Relaxed structures from a DFT study of cyclo[C(CHCH3)CCHCHCH] adsorbed on Si-terminated NiSi2(111)

They can include metastable forms and reference structures, such as a clean host or a free molecule. Learned potentials proposed many of the starting structures, and made any amorphous part.

A slab (C7H7Ni36Si72), relaxed in rev-vdW-DF2 with the first 54 atoms held:
122
Lattice="11.5344 0 0 -5.7672 9.9891 0 0 0 27.5" pbc="T T F"
Si 0 2.22 6
Si 3.845 2.22 6
Si 7.69 2.22 6
Si -1.922 5.55 6
Si 1.922 5.55 6
Si 5.767 5.55 6
Si -3.845 8.879 6
Si 0 8.879 6
Si 3.845 8.879 6
Ni 1.922 1.11 6.785
Ni 5.767 1.11 6.785
Ni 9.612 1.11 6.785
Ni 0 4.44 6.785
Ni 3.845 4.44 6.785
Ni 7.69 4.44 6.785
Ni -1.922 7.769 6.785
Ni 1.922 7.769 6.785
Ni 5.767 7.769 6.785
Si 0 0 7.57
Si 3.845 0 7.57
Si 7.69 0 7.57
Si -1.922 3.33 7.57
Si 1.922 3.33 7.57
Si 5.767 3.33 7.57
Si -3.845 6.659 7.57
Si 0 6.659 7.57
Si 3.845 6.659 7.57
Si 1.922 1.11 9.139
Si 5.767 1.11 9.139
Si 9.612 1.11 9.139
Si 0 4.44 9.139
Si 3.845 4.44 9.139
Si 7.69 4.44 9.139
Si -1.922 7.769 9.139
Si 1.922 7.769 9.139
Si 5.767 7.769 9.139
Ni 0 0 9.924
Ni 3.845 0 9.924
Ni 7.69 0 9.924
Ni -1.922 3.33 9.924
Ni 1.922 3.33 9.924
Ni 5.767 3.33 9.924
Ni -3.845 6.659 9.924
Ni 0 6.659 9.924
Ni 3.845 6.659 9.924
Si 0 2.22 10.709
Si 3.845 2.22 10.709
Si 7.69 2.22 10.709
Si -1.922 5.55 10.709
Si 1.922 5.55 10.709
Si 5.767 5.55 10.709
Si -3.845 8.879 10.709
Si 0 8.879 10.709
Si 3.845 8.879 10.709
Si -1.908 3.318 12.261
Si 1.949 3.312 12.269
Si 5.802 3.319 12.27
Si -3.814 6.645 12.27
Si 3.881 6.637 12.271
Si 0.041 6.652 12.279
Si -5.744 9.947 12.273
Si -1.88 9.975 12.283
Si 1.962 9.97 12.291
Ni 0.003 2.186 13.011
Ni 3.882 2.216 13.051
Ni 7.721 2.216 13.075
Ni -1.891 5.535 13.055
Ni 1.963 5.528 13.057
Ni 5.81 5.535 13.059
Ni 3.886 8.835 13.104
Ni -3.806 8.856 13.075
Ni 0.045 8.865 13.088
Si 1.942 1.105 13.767
Si 9.633 1.077 13.849
Si 0.033 4.402 13.782
Si 3.897 4.436 13.849
Si -1.877 7.753 13.834
Si 5.799 1.104 13.855
Si 7.727 4.433 13.88
Si 1.958 7.732 13.893
Si 5.825 7.738 13.912
Si 0.006 2.18 15.372
Si 3.892 2.231 15.429
Si -1.866 5.537 15.408
Si 2.01 5.497 15.436
Si 5.815 5.518 15.446
Si 7.744 2.228 15.459
Si 3.924 8.813 15.501
Si -3.776 8.85 15.457
Si 0.111 8.885 15.493
Ni 1.926 1.124 16.018
Ni 0.056 4.379 16.052
Ni -1.799 7.787 16.111
Ni 5.825 1.128 16.162
Ni 9.637 1.058 16.155
Ni 3.91 4.415 16.17
Ni 7.77 4.478 16.21
Ni 1.988 7.7 16.222
Ni 5.901 7.715 16.255
Si 3.847 0.074 16.818
Si -1.857 3.278 16.862
Si 1.949 3.3 16.856
Si 5.844 3.337 16.907
Si 0.053 6.541 16.862
Si 3.933 6.619 16.941
Si -5.709 9.987 16.878
Si 1.953 9.956 16.938
Si -3.652 6.678 17.075
C -2.147 7.268 18.174
H -1.232 5.234 18.615
C -1.053 6.314 18.582
H -3.556 9.703 18.574
C -2.458 9.786 18.677
C -1.866 8.463 18.929
H 3.163 1.855 19.33
C 3.674 0.927 19.628
H 4.756 1.13 19.625
C -0.308 6.946 19.643
C -0.764 8.236 19.802
H 0.518 6.477 20.176
H -0.342 8.984 20.471
H 3.368 0.691 20.66

A slab (C7H7Ni36Si72), relaxed in rev-vdW-DF2 with the first 54 atoms held:
122
Lattice="11.5344 0 0 -5.7672 9.9891 0 0 0 27.5" pbc="T T F"
Si 0 2.22 6
Si 3.845 2.22 6
Si 7.69 2.22 6
Si -1.922 5.55 6
Si 1.922 5.55 6
Si 5.767 5.55 6
Si -3.845 8.879 6
Si 0 8.879 6
Si 3.845 8.879 6
Ni 1.922 1.11 6.785
Ni 5.767 1.11 6.785
Ni 9.612 1.11 6.785
Ni 0 4.44 6.785
Ni 3.845 4.44 6.785
Ni 7.69 4.44 6.785
Ni -1.922 7.769 6.785
Ni 1.922 7.769 6.785
Ni 5.767 7.769 6.785
Si 0 0 7.57
Si 3.845 0 7.57
Si 7.69 0 7.57
Si -1.922 3.33 7.57
Si 1.922 3.33 7.57
Si 5.767 3.33 7.57
Si -3.845 6.659 7.57
Si 0 6.659 7.57
Si 3.845 6.659 7.57
Si 1.922 1.11 9.139
Si 5.767 1.11 9.139
Si 9.612 1.11 9.139
Si 0 4.44 9.139
Si 3.845 4.44 9.139
Si 7.69 4.44 9.139
Si -1.922 7.769 9.139
Si 1.922 7.769 9.139
Si 5.767 7.769 9.139
Ni 0 0 9.924
Ni 3.845 0 9.924
Ni 7.69 0 9.924
Ni -1.922 3.33 9.924
Ni 1.922 3.33 9.924
Ni 5.767 3.33 9.924
Ni -3.845 6.659 9.924
Ni 0 6.659 9.924
Ni 3.845 6.659 9.924
Si 0 2.22 10.709
Si 3.845 2.22 10.709
Si 7.69 2.22 10.709
Si -1.922 5.55 10.709
Si 1.922 5.55 10.709
Si 5.767 5.55 10.709
Si -3.845 8.879 10.709
Si 0 8.879 10.709
Si 3.845 8.879 10.709
Si -1.899 3.314 12.277
Si 1.953 3.307 12.264
Si 5.798 3.311 12.277
Si -3.806 6.636 12.271
Si 3.882 6.639 12.27
Si 0.04 6.652 12.282
Si -5.736 9.966 12.27
Si -1.89 9.968 12.279
Si 1.956 9.973 12.282
Ni 0.029 2.202 13.043
Ni -3.812 8.852 13.048
Ni 3.87 2.204 13.059
Ni 7.716 2.199 13.091
Ni -1.872 5.536 13.064
Ni 1.968 5.516 13.052
Ni 5.805 5.526 13.053
Ni 0.036 8.877 13.103
Ni 3.882 8.857 13.058
Si 1.949 1.082 13.827
Si 9.656 1.085 13.827
Si 0.049 4.413 13.845
Si 7.737 4.432 13.848
Si 1.966 7.736 13.821
Si 5.809 7.739 13.842
Si 5.787 1.106 13.854
Si 3.895 4.415 13.863
Si -1.888 7.751 13.863
Si 0.05 2.175 15.416
Si 3.863 2.18 15.439
Si -1.835 5.526 15.445
Si 2.005 5.503 15.428
Si 5.838 5.54 15.436
Si -3.82 8.81 15.424
Si 3.937 8.823 15.44
Si 7.75 2.205 15.476
Si 0.057 8.861 15.491
Ni 1.957 1.037 16.122
Ni 5.774 1.136 16.145
Ni 9.673 1.073 16.119
Ni 1.997 7.711 16.103
Ni 0.083 4.394 16.152
Ni 3.94 4.389 16.177
Ni 7.784 4.439 16.153
Ni -1.861 7.738 16.178
Ni 5.826 7.722 16.17
Si 1.987 3.277 16.847
Si 2.008 9.93 16.81
Si -1.843 3.288 16.898
Si 5.914 3.351 16.945
Si -3.778 6.636 16.908
Si 0.079 6.617 16.898
Si 3.899 6.613 16.906
Si -1.915 9.906 16.935
Si -5.718 9.954 16.9
C 4.606 0.864 18.379
C 6.011 1.185 18.47
C 7.139 0.187 18.602
C 6.085 2.604 18.904
H 0.914 9.203 18.853
C 3.884 1.938 19
H 2.802 1.951 19.122
H 8.754 1.452 19.363
C 4.751 2.952 19.352
H 6.981 3.031 19.358
C 8.2 0.542 19.641
H 3.168 9.716 19.72
H 4.48 3.915 19.782
H 7.746 0.697 20.633

A slab (C7H7Ni36Si72), relaxed in rev-vdW-DF2 with the first 54 atoms held:
122
Lattice="11.5344 0 0 -5.7672 9.9891 0 0 0 27.5" pbc="T T F"
Si 0 2.22 6
Si 3.845 2.22 6
Si 7.69 2.22 6
Si -1.922 5.55 6
Si 1.922 5.55 6
Si 5.767 5.55 6
Si -3.845 8.879 6
Si 0 8.879 6
Si 3.845 8.879 6
Ni 1.922 1.11 6.785
Ni 5.767 1.11 6.785
Ni 9.612 1.11 6.785
Ni 0 4.44 6.785
Ni 3.845 4.44 6.785
Ni 7.69 4.44 6.785
Ni -1.922 7.769 6.785
Ni 1.922 7.769 6.785
Ni 5.767 7.769 6.785
Si 0 0 7.57
Si 3.845 0 7.57
Si 7.69 0 7.57
Si -1.922 3.33 7.57
Si 1.922 3.33 7.57
Si 5.767 3.33 7.57
Si -3.845 6.659 7.57
Si 0 6.659 7.57
Si 3.845 6.659 7.57
Si 1.922 1.11 9.139
Si 5.767 1.11 9.139
Si 9.612 1.11 9.139
Si 0 4.44 9.139
Si 3.845 4.44 9.139
Si 7.69 4.44 9.139
Si -1.922 7.769 9.139
Si 1.922 7.769 9.139
Si 5.767 7.769 9.139
Ni 0 0 9.924
Ni 3.845 0 9.924
Ni 7.69 0 9.924
Ni -1.922 3.33 9.924
Ni 1.922 3.33 9.924
Ni 5.767 3.33 9.924
Ni -3.845 6.659 9.924
Ni 0 6.659 9.924
Ni 3.845 6.659 9.924
Si 0 2.22 10.709
Si 3.845 2.22 10.709
Si 7.69 2.22 10.709
Si -1.922 5.55 10.709
Si 1.922 5.55 10.709
Si 5.767 5.55 10.709
Si -3.845 8.879 10.709
Si 0 8.879 10.709
Si 3.845 8.879 10.709
Si -1.904 3.311 12.283
Si 1.959 3.305 12.274
Si 5.8 3.311 12.282
Si -3.813 6.646 12.269
Si 0.033 6.64 12.264
Si 3.881 6.645 12.27
Si -5.734 9.979 12.271
Si -1.888 9.97 12.276
Si 1.957 9.971 12.278
Ni 1.956 5.528 13.042
Ni 0.027 2.211 13.062
Ni 3.887 2.194 13.089
Ni 7.709 2.189 13.107
Ni -1.886 5.544 13.054
Ni 5.803 5.534 13.056
Ni 0.035 8.849 13.06
Ni -3.808 8.864 13.052
Ni 3.888 8.864 13.051
Si 1.947 1.09 13.849
Si 0.037 4.432 13.843
Si 3.88 4.429 13.822
Si 7.731 4.429 13.827
Si 1.971 7.746 13.828
Si 5.812 7.755 13.84
Si 5.797 1.063 13.858
Si 9.653 1.086 13.861
Si -1.888 7.758 13.859
Si 0.045 2.217 15.444
Si -1.867 5.547 15.427
Si 1.998 5.531 15.415
Si 5.831 5.563 15.44
Si 0.08 8.821 15.436
Si 3.953 8.848 15.427
Si -3.814 8.853 15.434
Si 3.888 2.19 15.476
Si 7.734 2.18 15.497
Ni 5.789 1.005 16.15
Ni 3.908 4.424 16.11
Ni 7.763 4.43 16.115
Ni 2.029 7.755 16.124
Ni 1.941 1.096 16.154
Ni 9.676 1.09 16.175
Ni 0.065 4.445 16.151
Ni -1.868 7.774 16.171
Ni 5.84 7.751 16.169
Si 5.837 3.336 16.819
Si 0.075 6.652 16.845
Si 3.805 0.005 16.945
Si -1.857 3.328 16.888
Si 1.984 3.328 16.899
Si -3.775 6.635 16.901
Si 3.909 6.63 16.898
Si -5.719 9.967 16.914
Si 2.048 9.965 16.93
C 6.61 0.17 18.37
C 5.576 1.175 18.464
C 5.739 2.67 18.618
C 4.348 0.47 18.917
H 4.797 3.078 19.023
C 0.328 8.97 18.997
H 7.863 2.684 19.133
H 0.903 8.053 19.112
H 3.523 1.01 19.39
C -0.99 9.149 19.358
C 6.904 3.043 19.537
H 6.974 4.135 19.645
H -1.649 8.398 19.792
H 6.769 2.595 20.535

A slab (C7H7Ni36Si72), relaxed in rev-vdW-DF2 with the first 54 atoms held:
122
Lattice="11.5344 0 0 -5.7672 9.9891 0 0 0 27.5" pbc="T T F"
Si 0 2.22 6
Si 3.845 2.22 6
Si 7.69 2.22 6
Si -1.922 5.55 6
Si 1.922 5.55 6
Si 5.767 5.55 6
Si -3.845 8.879 6
Si 0 8.879 6
Si 3.845 8.879 6
Ni 1.922 1.11 6.785
Ni 5.767 1.11 6.785
Ni 9.612 1.11 6.785
Ni 0 4.44 6.785
Ni 3.845 4.44 6.785
Ni 7.69 4.44 6.785
Ni -1.922 7.769 6.785
Ni 1.922 7.769 6.785
Ni 5.767 7.769 6.785
Si 0 0 7.57
Si 3.845 0 7.57
Si 7.69 0 7.57
Si -1.922 3.33 7.57
Si 1.922 3.33 7.57
Si 5.767 3.33 7.57
Si -3.845 6.659 7.57
Si 0 6.659 7.57
Si 3.845 6.659 7.57
Si 1.922 1.11 9.139
Si 5.767 1.11 9.139
Si 9.612 1.11 9.139
Si 0 4.44 9.139
Si 3.845 4.44 9.139
Si 7.69 4.44 9.139
Si -1.922 7.769 9.139
Si 1.922 7.769 9.139
Si 5.767 7.769 9.139
Ni 0 0 9.924
Ni 3.845 0 9.924
Ni 7.69 0 9.924
Ni -1.922 3.33 9.924
Ni 1.922 3.33 9.924
Ni 5.767 3.33 9.924
Ni -3.845 6.659 9.924
Ni 0 6.659 9.924
Ni 3.845 6.659 9.924
Si 0 2.22 10.709
Si 3.845 2.22 10.709
Si 7.69 2.22 10.709
Si -1.922 5.55 10.709
Si 1.922 5.55 10.709
Si 5.767 5.55 10.709
Si -3.845 8.879 10.709
Si 0 8.879 10.709
Si 3.845 8.879 10.709
Si -1.892 3.31 12.282
Si 1.954 3.3 12.278
Si 5.799 3.312 12.282
Si 0.024 6.642 12.28
Si 3.878 6.644 12.279
Si -3.818 6.651 12.27
Si -5.725 9.965 12.273
Si -1.899 9.962 12.275
Si 1.953 9.973 12.286
Ni 3.873 2.184 13.047
Ni -1.904 5.542 13.044
Ni 1.953 5.521 13.046
Ni 5.804 5.546 13.047
Ni 3.895 8.862 13.044
Ni 0.04 2.186 13.055
Ni 7.724 2.204 13.059
Ni -3.81 8.854 13.1
Ni 0.021 8.855 13.054
Si 0.023 4.418 13.788
Si 3.888 4.414 13.797
Si 1.962 7.754 13.793
Si 1.959 1.091 13.886
Si 5.801 1.083 13.858
Si 9.65 1.081 13.861
Si 7.714 4.427 13.856
Si -1.883 7.746 13.901
Si 5.798 7.747 13.906
Si 3.905 2.183 15.447
Si 7.744 2.191 15.446
Si -1.904 5.528 15.444
Si 0.056 2.192 15.462
Si 1.967 5.527 15.46
Si 5.824 5.537 15.454
Si 0.045 8.832 15.474
Si -3.796 8.858 15.495
Si 3.915 8.85 15.454
Ni 0.008 4.416 16.039
Ni 3.931 4.404 16.047
Ni 1.986 7.754 16.026
Ni 1.98 1.107 16.199
Ni 5.823 1.074 16.159
Ni 9.673 1.083 16.163
Ni 7.731 4.41 16.164
Ni -1.868 7.731 16.225
Ni 5.811 7.736 16.233
Si -1.861 3.321 16.885
Si 5.797 3.309 16.88
Si 1.977 3.409 16.897
Si -3.796 6.618 16.924
Si 1.988 9.945 16.862
Si -5.716 9.972 16.919
Si -1.866 9.969 16.917
Si 0.063 6.556 16.999
Si 3.822 6.572 17.028
C 1.002 6.525 18.623
C 1.898 4.064 18.743
C 2.024 5.551 18.784
H 0.868 3.804 19.04
C 3.258 6.287 19.099
C 1.509 7.771 19.172
H 3.934 3.455 19.278
H 0.916 8.681 19.264
C 2.841 7.632 19.484
H 2.688 2.238 19.622
C 2.899 3.318 19.629
H 4.126 5.806 19.562
H 3.511 8.402 19.863
H 2.84 3.675 20.67

A slab (C7H7Ni36Si72), relaxed in rev-vdW-DF2 with the first 54 atoms held:
122
Lattice="11.5344 0 0 -5.7672 9.9891 0 0 0 27.5" pbc="T T F"
Si 0 2.22 6
Si 3.845 2.22 6
Si 7.69 2.22 6
Si -1.922 5.55 6
Si 1.922 5.55 6
Si 5.767 5.55 6
Si -3.845 8.879 6
Si 0 8.879 6
Si 3.845 8.879 6
Ni 1.922 1.11 6.785
Ni 5.767 1.11 6.785
Ni 9.612 1.11 6.785
Ni 0 4.44 6.785
Ni 3.845 4.44 6.785
Ni 7.69 4.44 6.785
Ni -1.922 7.769 6.785
Ni 1.922 7.769 6.785
Ni 5.767 7.769 6.785
Si 0 0 7.57
Si 3.845 0 7.57
Si 7.69 0 7.57
Si -1.922 3.33 7.57
Si 1.922 3.33 7.57
Si 5.767 3.33 7.57
Si -3.845 6.659 7.57
Si 0 6.659 7.57
Si 3.845 6.659 7.57
Si 1.922 1.11 9.139
Si 5.767 1.11 9.139
Si 9.612 1.11 9.139
Si 0 4.44 9.139
Si 3.845 4.44 9.139
Si 7.69 4.44 9.139
Si -1.922 7.769 9.139
Si 1.922 7.769 9.139
Si 5.767 7.769 9.139
Ni 0 0 9.924
Ni 3.845 0 9.924
Ni 7.69 0 9.924
Ni -1.922 3.33 9.924
Ni 1.922 3.33 9.924
Ni 5.767 3.33 9.924
Ni -3.845 6.659 9.924
Ni 0 6.659 9.924
Ni 3.845 6.659 9.924
Si 0 2.22 10.709
Si 3.845 2.22 10.709
Si 7.69 2.22 10.709
Si -1.922 5.55 10.709
Si 1.922 5.55 10.709
Si 5.767 5.55 10.709
Si -3.845 8.879 10.709
Si 0 8.879 10.709
Si 3.845 8.879 10.709
Si -1.895 3.311 12.27
Si 1.94 3.323 12.261
Si 5.815 3.331 12.273
Si -3.807 6.64 12.271
Si 0.026 6.635 12.27
Si 3.881 6.635 12.291
Si -5.74 9.957 12.279
Si -1.895 9.975 12.269
Si 1.955 9.96 12.283
Ni 3.875 2.234 13.011
Ni 0.028 2.2 13.055
Ni 7.729 2.198 13.075
Ni -1.889 5.52 13.059
Ni 1.941 5.525 13.075
Ni 5.825 5.537 13.104
Ni 0.021 8.849 13.051
Ni 3.879 8.848 13.088
Ni -3.806 8.855 13.057
Si 1.971 1.1 13.782
Si 5.781 1.095 13.766
Si 9.648 1.079 13.834
Si 3.883 4.438 13.849
Si -1.893 7.726 13.849
Si 0.024 4.411 13.88
Si 7.745 4.406 13.912
Si 1.943 7.745 13.854
Si 5.817 7.757 13.893
Si 0.038 2.177 15.408
Si 3.881 2.235 15.372
Si -1.872 5.525 15.446
Si -3.756 8.83 15.437
Si 0.014 8.833 15.429
Si 7.748 2.175 15.457
Si 1.942 5.499 15.459
Si 5.864 5.514 15.501
Si 3.896 8.781 15.493
Ni 5.756 1.1 16.018
Ni 9.657 0.994 16.111
Ni 2.002 1.092 16.053
Ni 0.007 4.351 16.21
Ni 3.902 4.445 16.155
Ni -1.869 7.725 16.17
Ni 1.936 7.711 16.161
Ni 5.859 7.747 16.222
Ni 7.803 4.351 16.255
Si 1.859 9.95 16.817
Si 0.128 0.014 16.863
Si 1.999 3.299 16.862
Si 5.798 3.281 16.877
Si -3.766 6.604 16.941
Si 0.032 6.589 16.906
Si 3.888 6.651 16.938
Si -1.884 9.981 16.856
Si 9.691 3.154 17.074
C 9.931 1.556 18.174
C -0.23 1.087 18.584
H 7.116 1.556 18.574
H 0.615 1.782 18.617
C 7.595 0.564 18.676
C 9.036 0.715 18.93
H -0.028 9.648 19.328
C 11.127 0.129 19.648
H 1.398 8.631 19.62
C 1.032 9.67 19.626
C 4.015 9.867 19.807
H -5.355 9.638 20.183
H 3.577 9.13 20.477
H 6.852 0.061 20.659
